Relaxed structures: amorphous SiO2/HfO2 with an oxide layer of 50% Ac and 50% Ce

Each slab has the added oxide between SiO2 below and HfO2 above. Learned potentials melted, quenched and relaxed it. DFT then relaxed only its middle, for up to 12 steps.

A slab (Ac4Ce4Hf24O110Si24), relaxed in r2SCAN:
166
Lattice="10.5 0 0 0 10.5 0 0 0 30" pbc="T T F"
O 7.79 6.24 5.396
O 4.939 6.402 5.447
O 10.41 6.859 5.386
O 6.233 4.165 5.621
O 9.533 4.225 5.726
O 2.525 7.428 5.771
O 0.733 9.463 5.757
O 2.498 0.951 5.936
O 10.414 1.648 6.042
O 7.831 2.153 6.018
Si 6.339 5.727 5.951
Si 9.263 5.832 5.978
Si 0.988 7.881 6.106
O 5.089 1.95 6.18
Si 1.001 0.464 6.384
Si 6.422 2.822 6.488
Si 9.294 2.764 6.452
Si 3.802 6.824 6.563
Si 3.625 1.691 6.847
O 2.949 3.075 7.334
O 4.55 7.909 7.528
O 3.467 5.588 7.596
O 6.349 5.993 7.558
O 9.305 6.053 7.603
O 0.857 7.606 7.709
O 1.061 4.887 7.945
O 0.977 0.293 7.989
O 7.126 8.416 8.033
O 3.947 0.714 8.081
O 9.174 3.035 8.075
O 6.599 3.22 8.075
Si 2.572 4.368 8.208
Si 0.24 6.236 8.338
Si 5.906 7.375 8.263
O 9.079 9.995 8.721
O 6.504 0.295 8.826
Si 7.905 3.385 9.053
Si 7.565 9.588 9.052
Si 4.895 0.369 9.339
Si 0.053 10.449 9.275
O 2.879 4.266 9.755
O 5.905 6.983 9.818
O 8.113 4.807 9.878
O 0.33 6.359 9.935
O 4.465 9.364 9.904
O 0.742 9.223 10.093
O 10.45 1.167 10.34
O 7.752 2.321 10.255
O 4.592 1.549 10.408
O 7.488 8.95 10.584
O 3.553 6.697 10.769
Si 3.25 5.092 11.09
Si 6.591 7.689 11.095
Si 3.975 8.283 11.067
Si 8.274 5.172 11.47
Si 0.557 6.144 11.524
Si 1.115 9.057 11.663
O 4.266 4.002 11.78
O 7.511 6.586 11.843
O 2.736 9.037 11.78
Si 4.608 2.321 11.862
Si 7.619 2.381 11.876
O 1.862 5.259 11.946
Si 10.367 1.25 11.996
O 9.765 5.371 12.034
O 5.318 8.141 12.004
O 0.582 7.617 12.209
O 7.758 3.941 12.346
O 8.761 1.366 12.419
O 6.131 2.099 12.358
O 0.323 10.207 12.479
O 0.694 2.389 12.66
O 3.679 1.681 12.972
O 6.417 10.181 13.703
Ac 8.287 8.763 14.195
Ac 2.182 3.262 14.37
Ce 4.564 10.23 14.399
O 3.275 8.561 14.533
O 3.695 5.169 14.865
O 0.889 5.298 15.188
O 6.416 7.788 15.218
Ce 2.628 6.868 15.624
O 2.804 1.345 15.833
O 8.237 4.119 15.965
Ac 5.972 5.139 15.998
O 9.201 7.45 16.117
O 0.462 10.055 16.124
O 8.115 9.903 16.243
O 5.615 2.642 16.372
O 5.325 10.327 16.438
O 0.169 2.834 16.47
Hf 10 4.741 16.453
O 4.35 6.825 17.011
Hf 6.426 8.691 17.011
Hf 1.239 1.105 17.114
Ac 7.861 1.805 17.076
O 1.19 7.482 17.243
Hf 9.827 8.889 17.284
Ce 4.353 1.595 17.721
O 6.887 6.702 17.805
O 2.435 2.683 18.189
O 9.981 0.52 18.311
O 2.535 0.053 18.354
O 9.99 5.23 18.446
O 5.823 4.411 18.547
O 7.835 9.017 18.549
O 2.668 5.301 18.692
O 5.157 8.898 18.67
O 6.255 1.525 18.971
Ce 4.709 6.538 19.11
Hf 1.204 6.685 19.067
O 9.998 7.844 19.201
Hf 8.128 6.99 19.291
O 8.571 2.67 19.664
O 2.684 7.797 19.799
Hf 2.534 3.7 19.969
O 4.18 2.574 20.124
Hf 2.777 9.726 20.139
Hf 9.828 1.029 20.194
O 0.668 2.692 20.24
Hf 5.963 3.359 20.153
Hf 9.745 4.185 20.228
Hf 6.393 9.598 20.161
O 6.618 7.614 20.358
O 8.114 5.358 20.616
O 1.021 0.012 20.729
O 8.083 0.136 20.746
O 4.557 5.067 20.717
O 0.986 5.288 20.682
O 4.559 10.383 20.738
O 2.763 3.976 22.36
O 6.261 3.975 22.36
O 9.761 3.975 22.362
O 2.76 9.225 22.362
O 6.262 9.225 22.364
O 9.761 9.226 22.364
O 6.264 1.25 22.556
O 9.761 1.249 22.561
O 2.763 1.251 22.556
O 2.765 6.501 22.554
O 6.261 6.5 22.557
O 9.762 6.499 22.56
Hf 1.012 0.136 22.848
Hf 4.512 0.137 22.846
Hf 1.013 5.387 22.845
Hf 4.512 5.386 22.845
Hf 8.011 5.387 22.845
Hf 8.012 0.136 22.85
Hf 2.763 2.723 23.944
Hf 6.263 2.721 23.944
Hf 9.762 2.722 23.945
Hf 2.764 7.971 23.944
Hf 6.262 7.971 23.946
Hf 9.763 7.971 23.946
O 1.013 4.013 24.315
O 4.512 4.014 24.317
O 8.008 4.013 24.316
O 1.012 9.261 24.319
O 4.508 9.264 24.316
O 8.012 9.264 24.321
O 1.013 1.574 24.371
O 4.513 1.574 24.37
O 8.011 1.574 24.375
O 1.015 6.821 24.37
O 4.513 6.823 24.373
O 8.011 6.824 24.37

A slab (Ac4Ce4Hf24O110Si24), relaxed in r2SCAN:
166
Lattice="10.5 0 0 0 10.5 0 0 0 30" pbc="T T F"
O 7.074 5.351 5.417
O 8.519 3.264 5.488
O 4.987 6.878 5.577
O 9.658 9.838 5.609
O 0.181 1.954 5.757
O 0.359 4.674 5.769
O 2.232 6.563 5.847
O 10.15 7.222 5.78
O 5.812 2.971 5.856
O 3.707 4.437 5.892
O 7.643 7.976 5.858
Si 7.146 3.866 6.086
Si 6.57 6.749 6.068
Si 9.993 3.36 6.18
Si 3.713 6.039 6.24
Si 0.732 6.16 6.349
Si 9.18 8.419 6.285
Si 0.029 0.477 6.408
O 3.584 1.677 6.5
Si 4.358 3.107 6.589
O 1.559 10.446 6.617
Si 2.772 0.63 7.459
O 7.267 3.893 7.71
O 6.54 6.491 7.656
O 9.819 3.483 7.791
O 3.912 6.239 7.844
O 9.779 0.637 7.853
O 9.44 8.628 7.904
O 0.684 6.24 7.979
O 3.672 9.899 8.06
O 4.418 3.445 8.16
O 2.139 1.494 8.687
Si 8.556 4.02 8.665
Si 5.299 6.483 8.668
Si 9.726 9.904 8.929
O 6.253 0.077 9.031
O 8.817 5.601 8.988
Si 4.863 9.624 9.175
O 5.151 8.018 9.294
Si 10.374 5.972 9.364
O 0.813 9.925 9.42
Si 4.806 3.745 9.664
O 5.542 5.242 9.734
Si 1.393 0.871 10.016
O 8.495 3.261 10.073
O 5.754 2.525 10.232
O 0.293 4.629 10.226
O 0.036 7.252 10.298
O 0.28 1.991 10.445
O 9.04 9.81 10.366
Si 5.909 0.895 10.456
O 3.539 3.815 10.616
O 4.543 10.445 10.598
Si 9.993 3.349 10.832
O 1.861 0.335 11.45
Ce 0.211 8.843 11.662
O 6.869 0.824 11.764
Si 3.354 4.074 12.227
O 9.492 3.312 12.346
O 3.857 5.618 12.47
O 1.894 3.645 12.592
Ac 7.101 4.187 12.652
O 4.505 3.199 13.035
O 0.573 6.956 13.062
O 4.917 7.907 13.244
Ac 0.78 1.74 13.333
Si 6.931 0.707 13.41
O 8.489 5.987 13.495
O 0.527 9.617 13.562
O 5.473 0.04 13.835
Si 4.424 6.407 13.788
Si 10.01 6.171 14.009
O 6.784 2.204 14.07
O 8.185 10.495 14.079
O 5.746 5.621 14.344
Si 4.805 9.113 14.34
O 0.071 4.765 14.629
O 3.272 9.467 14.694
O 3.227 6.677 14.848
Ce 4.587 2.252 15.048
Ce 1.554 8.135 14.984
O 2.448 2.115 15.066
O 9.702 2.39 15.216
O 9.942 7.176 15.321
O 5.611 8.616 15.657
Si 9.964 3.866 15.835
Ac 7.496 6.941 15.871
Ce 8.836 0.633 16.295
O 8.625 4.513 16.503
O 4.059 0.834 16.594
O 0.669 0.461 16.798
O 0.705 3.628 16.926
O 8.278 9.145 16.886
Hf 2.234 1.713 17.024
O 3.957 3.376 16.955
O 1.758 8.424 17.122
O 7.866 2.162 17.419
Ac 4.337 9.028 17.708
O 6.684 7.412 18.259
Hf 0.793 9.437 18.531
O 2.548 0.176 18.578
Hf 8.088 3.793 18.558
O 6.171 4.703 18.633
O 9.601 5.374 18.644
O 9.432 0.096 18.685
O 2.669 5.41 18.679
O 6.261 10.268 18.7
Hf 4.231 4.003 18.777
Hf 0.858 4.351 18.815
Hf 7.897 9.018 18.925
O 2.227 2.774 19.034
O 9.8 8.098 19.081
O 9.982 2.973 19.415
O 4.586 2.315 19.814
O 4.528 7.557 19.828
O 1.813 8.252 19.843
O 7.592 2.376 20.042
Hf 6.191 6.393 20.039
Hf 6.109 1.015 20.225
Hf 2.787 1.171 20.263
Hf 9.415 1.278 20.268
Hf 9.453 6.526 20.286
Hf 2.802 6.67 20.291
O 7.734 7.677 20.526
O 0.839 0.362 20.613
O 7.918 5.142 20.636
O 4.411 5.137 20.693
O 0.856 5.436 20.668
O 7.878 10.386 20.753
O 4.333 10.467 20.767
O 2.618 1.15 22.367
O 6.123 1.146 22.366
O 9.621 1.149 22.37
O 2.618 6.401 22.368
O 6.123 6.397 22.363
O 9.624 6.398 22.364
O 2.621 3.871 22.563
O 6.121 3.869 22.556
O 9.622 3.87 22.565
O 2.62 9.122 22.565
O 6.122 9.118 22.559
O 9.62 9.121 22.56
Hf 4.371 4.985 22.848
Hf 7.872 4.984 22.846
Hf 4.372 10.234 22.849
Hf 0.872 4.986 22.852
Hf 0.869 10.236 22.852
Hf 7.871 10.236 22.85
Hf 6.121 2.399 23.949
Hf 6.122 7.647 23.949
Hf 9.62 7.647 23.95
Hf 2.621 2.398 23.952
Hf 9.62 2.398 23.956
Hf 2.62 7.649 23.953
O 0.871 1.104 24.327
O 4.37 1.102 24.321
O 7.871 1.103 24.326
O 0.869 6.353 24.326
O 4.373 6.351 24.322
O 7.872 6.353 24.319
O 0.872 3.546 24.379
O 4.372 3.544 24.375
O 7.867 3.546 24.377
O 0.868 8.796 24.377
O 4.372 8.793 24.376
O 7.87 8.795 24.377

A slab (Ac4Ce4Hf24O110Si24), relaxed in r2SCAN:
166
Lattice="10.5 0 0 0 10.5 0 0 0 30" pbc="T T F"
O 1.726 0.815 5.45
O 8.563 4.352 5.503
O 4.494 1.259 5.649
O 8.873 7.211 5.583
O 9.904 9.843 5.571
O 7.326 1.817 5.774
O 9.898 2.016 5.808
O 2.766 3.223 5.831
Si 0.227 0.651 6.112
Si 2.967 1.622 6.142
O 5.592 3.574 6.055
O 6.58 5.995 6.112
Si 8.563 2.838 6.189
Si 8.208 5.837 6.159
Si 5.797 2.002 6.316
O 1.761 5.754 6.335
Si 9.53 8.482 6.398
Si 2.728 4.519 6.785
Si 5.654 4.928 6.92
O 4.114 5.325 7.046
O 0.451 7.987 6.952
Si 1.43 6.865 7.487
O 8.553 8.902 7.612
O 0.432 0.506 7.728
O 2.876 1.287 7.736
O 8.64 5.703 7.73
O 8.455 3.114 7.803
O 5.712 1.647 7.887
O 2.737 7.598 8.117
O 2.188 3.916 8.2
O 6.353 4.644 8.367
Si 7.969 4.474 8.577
Si 1.719 0.686 8.711
O 0.811 6.047 8.739
O 6.681 10.021 9.03
Si 8.082 9.222 9.109
O 2.326 9.829 9.232
Si 5.976 0.921 9.317
Si 1.404 4.694 9.409
Si 2.985 8.403 9.496
O 9.159 10.324 9.775
O 1.012 1.401 9.946
O 4.573 0.574 10.026
O 4.469 8.137 9.955
O 8.038 7.977 10.136
O 0.184 4.014 10.224
O 8.13 4.447 10.159
O 6.849 1.737 10.45
O 2.499 4.958 10.615
Si 10.238 0.621 10.67
O 2.138 8.06 10.927
O 5.723 5.466 11.038
O 3.438 2.495 11.129
Si 7.161 4.894 11.395
Si 4.034 1.029 11.475
O 9.654 1.899 11.477
O 0.452 10.053 11.635
Si 10.377 3.334 11.715
Si 2.783 3.8 11.766
Si 7.705 7.801 11.756
Ce 4.458 7.017 11.851
Si 6.748 1.926 12.087
O 7.98 6.174 12.05
O 6.228 8.227 12.117
Si 1.818 9.307 12.064
O 3.052 10.384 12.052
O 6.928 3.558 12.337
O 1.378 3.284 12.392
O 5.276 1.309 12.478
O 8.841 8.479 12.685
O 9.579 4.186 12.798
Ac 0.077 6.633 12.805
O 3.635 4.591 12.867
O 7.683 1.254 13.206
O 1.575 8.46 13.364
O 4.285 7.259 13.862
O 3.454 1.861 14.528
Ce 8.411 9.997 14.548
Hf 4.013 3.863 14.716
O 9.941 0.731 14.766
Ac 8.215 3.253 14.932
O 10.027 6.593 14.94
O 6.325 9.598 14.904
O 5.816 2.95 15.037
O 7.382 6.937 15.19
Ce 5.2 0.898 15.601
Ce 5.34 7.555 15.683
O 2.352 4.048 15.752
O 4.729 5.375 15.892
Ac 1.392 1.892 15.963
Si 8.803 6.769 15.95
O 7.474 1.178 16.261
O 4.193 9.271 16.663
O 8.74 5.34 16.765
O 9.025 8.199 16.776
O 9.62 2.57 16.88
O 3.864 1.946 17.081
Ac 3.5 4.956 17.936
Hf 8.419 1.612 18.104
O 5.084 7.185 18.058
O 1.774 3.027 18.398
O 7.174 3.338 18.351
O 7.275 10.168 18.426
O 2.053 10.269 18.442
O 2.36 7.098 18.454
Hf 3.717 8.693 18.551
Hf 8.626 4.849 18.708
Hf 8.659 8.712 18.693
O 7.811 6.805 18.753
O 9.743 0.151 18.872
Hf 3.211 1.513 18.87
O 4.566 0.072 19.108
O 10.455 5.375 19.343
O 9.468 3 19.51
O 4.38 2.72 19.823
O 5.11 5.165 19.829
O 10.299 8.306 19.793
Hf 6.143 6.831 19.936
Hf 0.798 3.474 20.049
Hf 1.208 6.837 20.046
Hf 0.846 10.139 20.016
Hf 6.157 3.415 20.134
Hf 6.202 10.2 20.132
O 4.978 8.454 20.227
O 1.769 1.526 20.521
O 7.14 1.538 20.491
O 7.528 8.633 20.549
O 2.14 5.046 20.56
O 7.546 5.014 20.551
O 2.221 8.643 20.569
O 0.958 3.319 22.205
O 6.208 3.319 22.211
O 0.956 6.821 22.206
O 6.206 6.822 22.212
O 0.956 10.319 22.206
O 6.205 10.32 22.212
O 3.487 3.32 22.405
O 8.736 3.321 22.409
O 3.485 6.82 22.405
O 8.733 6.823 22.409
O 3.484 10.321 22.406
O 8.733 10.321 22.409
Hf 2.373 1.571 22.689
Hf 7.622 1.571 22.697
Hf 2.374 5.069 22.69
Hf 7.624 5.071 22.695
Hf 2.372 8.57 22.69
Hf 7.62 8.572 22.698
Hf 4.959 3.319 23.795
Hf 10.211 3.32 23.793
Hf 4.957 6.819 23.796
Hf 10.209 6.821 23.793
Hf 4.956 10.32 23.796
Hf 10.209 10.32 23.793
O 1.004 1.571 24.161
O 3.812 1.571 24.218
O 6.253 1.57 24.168
O 9.064 1.571 24.222
O 1.005 5.068 24.161
O 3.813 5.07 24.22
O 6.254 5.07 24.166
O 9.065 5.073 24.221
O 1.004 8.571 24.164
O 3.811 8.57 24.218
O 6.252 8.57 24.171
O 9.065 8.572 24.222

A slab (Ac4Ce4Hf24O110Si24), relaxed in r2SCAN:
166
Lattice="10.5 0 0 0 10.5 0 0 0 29" pbc="T T F"
O 9.453 1.031 5.126
O 2.692 1.472 5.139
O 0.976 9.902 5.118
O 9.105 8.671 5.325
O 3.424 9.337 5.311
O 3.265 4.152 5.361
O 4.354 6.725 5.384
O 8.498 3.562 5.508
Si 9.963 10.041 5.638
Si 2.359 10.477 5.733
O 0.69 3.065 5.756
O 5.934 4.643 5.796
Si 9.647 2.476 5.921
Si 2.338 2.895 5.889
O 8.193 6.123 5.852
Si 4.397 5.188 5.999
Si 4.208 8.184 6.131
Si 7.524 4.675 6.236
O 5.645 8.907 6.41
Si 8.807 7.499 6.458
O 10.143 7.243 7.321
O 9.979 10.101 7.26
O 2.252 0.192 7.365
O 2.799 2.696 7.445
O 9.347 2.107 7.484
O 3.351 7.867 7.484
O 7.481 0.161 7.612
O 3.961 5.355 7.568
O 7.769 8.031 7.565
Si 6.704 9.219 7.595
O 7.533 4.379 7.822
Si 9.003 0.622 8.041
Si 2.952 1.328 8.31
Si 3.072 6.487 8.32
O 1.5 6.109 8.453
O 4.458 0.77 8.574
Si 10.495 6.595 8.765
O 5.944 9.146 8.998
O 9.559 5.324 9.117
Si 8.097 4.654 9.309
O 9.257 0.719 9.619
O 2.107 1.367 9.694
Si 5.172 10.355 9.735
O 3.675 6.767 9.779
O 8.195 3.191 9.99
O 10.377 7.617 10.007
O 7.15 5.548 10.254
O 6.306 0.698 10.542
Si 9.154 2.043 10.554
O 4.127 9.383 10.575
O 0.092 2.755 10.781
Si 1.661 2.294 10.943
O 2.633 3.587 10.966
Si 4.151 7.744 10.951
O 4.926 4.851 11.468
O 5.622 7.331 11.465
Si 6.262 5.81 11.61
Si 10.368 8.112 11.558
O 0.841 9.41 11.644
O 4.087 1.108 11.765
O 8.44 1.479 11.907
Si 6.923 0.907 12.018
O 8.874 8.636 11.988
Si 3.559 4.325 12.105
O 3.044 7.815 12.103
O 1.586 1.597 12.404
Ce 2.656 10.052 12.447
O 0.273 6.983 12.642
O 6.823 9.968 12.818
O 2.538 5.293 12.859
O 6.2 1.943 13.048
O 7.028 5.634 12.981
Si 4.561 1.809 13.145
O 3.929 3.273 13.302
Si 8.234 9.273 13.317
Ce 0.818 3.67 13.772
Ce 1.868 7.056 14.13
O 9.027 10.394 14.169
O 4.086 0.769 14.27
O 3.415 8.78 14.385
O 7.934 8.255 14.565
O 0.898 8.994 14.821
O 9.45 3.768 14.959
O 1.242 5.278 15.096
Ce 5.409 9.093 15.146
O 1.542 2.526 15.181
Ac 7.742 5.753 15.297
Ac 8.03 1.886 15.682
Hf 9.678 9.105 15.778
Ac 2.339 0.298 16.008
O 5.686 7.203 16.02
O 6.302 0.227 16.053
O 6.496 3.77 16.175
O 10.272 0.459 16.426
O 9.93 7.176 16.356
O 4.231 9.437 17.132
Ac 0.66 3.843 17.268
O 4.374 2.082 17.788
O 4.418 5.403 17.917
O 6.97 5.753 17.914
O 9.355 9.157 17.931
O 1.72 1.677 17.985
O 6.905 1.872 17.976
Hf 5.647 3.749 18.001
O 1.74 5.917 17.953
O 1.418 9.121 17.992
Hf 5.501 0.293 18.108
Hf 5.512 7.191 18.071
O 6.614 8.977 18.093
O 9.545 2.224 18.348
Hf 0.168 7.207 18.314
Hf 0.092 0.368 18.496
O 9.658 5.332 18.452
O 3.979 7.453 19.396
O 3.984 0.194 19.534
Hf 3.003 2.098 19.521
Hf 2.977 5.496 19.481
Hf 8.024 9.029 19.544
Hf 2.735 9.053 19.543
Hf 8.038 1.904 19.598
Hf 8.082 5.695 19.57
O 4.199 3.743 19.724
O 7.061 3.805 19.816
O 9.237 7.404 19.786
O 9.187 0.222 19.937
O 1.656 3.799 19.859
O 6.669 0.297 19.966
O 6.692 7.26 19.992
O 1.473 7.353 20.042
O 1.455 0.263 20.074
O 2.654 2.049 21.661
O 7.904 2.048 21.663
O 2.654 5.543 21.66
O 7.903 5.545 21.664
O 2.652 9.048 21.657
O 7.901 9.046 21.662
O 5.376 2.044 21.851
O 0.126 2.051 21.858
O 0.124 5.547 21.855
O 5.375 5.541 21.856
O 0.124 9.048 21.857
O 5.374 9.042 21.854
Hf 1.24 0.299 22.143
Hf 6.491 0.294 22.144
Hf 1.243 3.799 22.146
Hf 6.493 3.793 22.144
Hf 1.238 7.297 22.141
Hf 6.489 7.293 22.145
Hf 3.908 2.042 23.245
Hf 9.156 2.048 23.248
Hf 3.905 5.54 23.245
Hf 9.156 5.545 23.248
Hf 3.902 9.042 23.242
Hf 9.153 9.046 23.247
O 2.61 0.294 23.616
O 7.859 0.296 23.619
O 2.612 3.797 23.621
O 7.862 3.796 23.621
O 2.608 7.298 23.613
O 7.858 7.299 23.62
O 5.052 0.293 23.666
O 10.301 0.298 23.669
O 5.055 3.789 23.67
O 10.305 3.799 23.674
O 5.049 7.291 23.669
O 10.3 7.295 23.67

A slab (Ac4Ce4Hf24O110Si24), relaxed in r2SCAN:
166
Lattice="10.5 0 0 0 10.5 0 0 0 30" pbc="T T F"
O 9.097 1.572 5.342
O 8.231 4.339 5.43
O 7.171 6.848 5.432
O 8.261 9.441 5.487
O 0.413 10.182 5.731
Si 9.341 0.075 5.993
Si 8.939 3.014 6.134
O 5.529 4.785 6.102
Si 7.1 5.345 6.112
Si 7.196 8.347 6.12
O 5.653 8.899 6.137
O 3.192 10.084 6.083
O 5.599 0.946 6.316
O 10.487 3.394 6.644
O 2.897 3.779 6.555
Si 4.717 10.113 6.703
Si 1.708 10.411 6.715
O 1.726 1.472 7.153
O 7.702 2.66 7.157
Si 1.526 3.075 7.219
Si 4.393 4.19 7.161
Si 6.295 1.896 7.454
O 9.164 0.213 7.61
O 7.702 8.119 7.649
O 7.541 5.536 7.672
O 5.116 2.912 7.856
O 1.435 9.415 7.971
O 4.487 10.1 8.312
O 4.138 5.215 8.393
O 6.744 0.899 8.646
Si 7.386 6.855 8.616
O 1.603 3.578 8.752
Si 8.28 0.438 8.931
O 5.848 6.997 9.114
O 9.073 1.705 9.53
Si 1.629 9.191 9.563
Si 4.888 5.828 9.719
O 8.398 6.684 9.847
Si 4.388 9.867 9.888
O 0.735 7.92 10.045
O 3.143 8.825 9.974
O 8.218 9.798 10.067
Si 1.23 3.763 10.307
O 5.779 4.632 10.391
O 1.305 0.056 10.452
O 5.701 9.239 10.519
O 3.881 0.746 10.596
O 10.183 3.635 10.724
O 1.486 5.332 10.665
O 4.023 6.552 10.863
Si 9.161 2.409 10.956
O 2.064 2.61 11.114
Si 0.916 6.749 11.183
Si 2.43 1.026 11.274
Si 7.097 9.55 11.272
O 7.733 3.064 11.374
Si 8.382 6.789 11.462
Si 6.659 4.234 11.695
O 9.951 6.711 11.928
O 7.755 8.195 11.936
O 9.568 1.398 12.122
O 7.516 5.59 12.122
O 6.89 0.22 12.298
O 1.948 7.318 12.288
Si 3.609 7.14 12.355
O 2.372 0.501 12.8
O 4.134 8.591 12.892
O 5.888 3.747 13.002
Ac 0.036 9.869 13.057
O 4.057 5.987 13.363
Ac 7.792 1.634 13.938
O 8.698 9.692 14.439
Ce 3.69 9.983 14.533
Ce 5.758 5.439 14.595
O 10.417 1.244 14.657
O 6.68 7.154 14.656
O 2.306 8.505 15.106
O 7.58 3.844 15.202
O 5.624 0.861 15.392
O 2.398 1.085 15.666
Si 0.769 1.022 15.993
O 3.895 5.769 16.048
Ac 8.183 8.199 16.099
Ac 2.594 3.745 16.506
Hf 2.916 7.347 16.642
O 1.42 5.877 16.699
O 4.36 8.963 16.652
O 0.355 10.086 16.697
O 9.11 5.84 16.816
Si 6.088 0.854 16.916
O 0.527 2.327 16.986
Hf 7.851 4.296 17.037
O 6.317 5.518 17.06
O 6.817 2.234 17.409
O 6.885 10.011 17.386
O 4.913 0.832 18.141
Ce 0.094 5.934 18.392
Hf 5.261 9.095 18.441
O 4.131 7.289 18.522
O 1.699 7.758 18.527
O 9.327 7.906 18.537
O 9.366 3.912 18.597
O 4.27 4.081 18.611
O 9.394 0.819 18.8
O 1.584 4.022 18.754
O 6.665 7.636 18.768
Ce 0.27 9.541 18.795
O 1.681 0.831 18.883
Hf 5.58 5.863 19.018
Hf 0.227 2.393 19.102
Hf 5.536 2.562 19.143
O 6.845 4.161 19.066
O 4.005 9.439 20
Hf 2.855 4.17 20.323
O 9.269 5.977 20.316
Hf 2.838 7.545 20.266
Hf 8.11 7.763 20.267
Hf 2.88 0.59 20.406
Hf 8.237 0.6 20.44
O 4.007 2.304 20.436
Hf 8.317 4.222 20.428
O 4.081 5.836 20.52
O 9.333 9.41 20.637
O 6.793 9.55 20.619
O 6.736 2.187 20.712
O 9.33 2.461 20.71
O 1.565 5.936 20.701
O 1.498 2.464 20.828
O 6.771 5.988 20.785
O 1.614 9.364 20.802
O 2.66 0.663 22.442
O 7.912 0.671 22.448
O 2.663 4.167 22.443
O 7.913 4.161 22.448
O 2.662 7.665 22.447
O 7.912 7.665 22.447
O 0.133 0.665 22.637
O 5.385 0.666 22.637
O 0.135 4.166 22.639
O 5.385 4.164 22.641
O 0.133 7.666 22.641
O 5.386 7.664 22.642
Hf 1.249 2.416 22.924
Hf 6.502 2.415 22.934
Hf 1.25 5.916 22.929
Hf 6.499 5.914 22.931
Hf 1.25 9.415 22.927
Hf 6.499 9.417 22.929
Hf 3.913 0.664 24.027
Hf 9.165 0.665 24.032
Hf 3.913 4.163 24.03
Hf 9.165 4.164 24.032
Hf 3.914 7.664 24.031
Hf 9.164 7.665 24.031
O 2.619 2.416 24.397
O 7.87 2.418 24.411
O 2.619 5.915 24.404
O 7.87 5.916 24.404
O 2.619 9.419 24.402
O 7.869 9.419 24.402
O 5.06 2.413 24.456
O 10.313 2.414 24.452
O 5.061 5.913 24.455
O 10.311 5.915 24.455
O 5.06 9.415 24.453
O 10.311 9.415 24.455
